Relaxed structures: NiSn with Zn on 1 of 10 Ni sites and Al on 2 of 10 Sn sites

The cell and atoms relaxed within their starting symmetry. The learned potential PET-MAD chose the sites of any additives.

The crystal (Al2Ni9Sn8Zn), relaxed in r2SCAN:
20
Lattice="6.3771 0.0278 0.0174 0.0301 6.7755 0.0357 -0.252 -3.3487 7.7212" pbc="T T T"
Sn 2.225 1.163 0.729
Sn 5.394 2.305 0.795
Ni 1.236 3.386 1.547
Ni 4.387 0.03 1.562
Sn 0.229 5.62 2.285
Sn 3.425 4.552 2.368
Ni 2.381 0.026 3.153
Ni 5.634 3.41 3.166
Sn 4.564 1.145 3.891
Sn 1.479 2.382 3.899
Ni 3.693 3.475 4.676
Zn 0.617 -0.224 4.783
Al 2.992 -1.141 5.45
Al 5.747 4.41 5.505
Ni 1.673 3.606 6.136
Ni 4.99 -0.001 6.167
Sn 0.795 1.276 7.027
Sn 3.947 2.359 6.959
Ni 6.116 -3.257 7.71
Ni 2.977 0.08 7.684
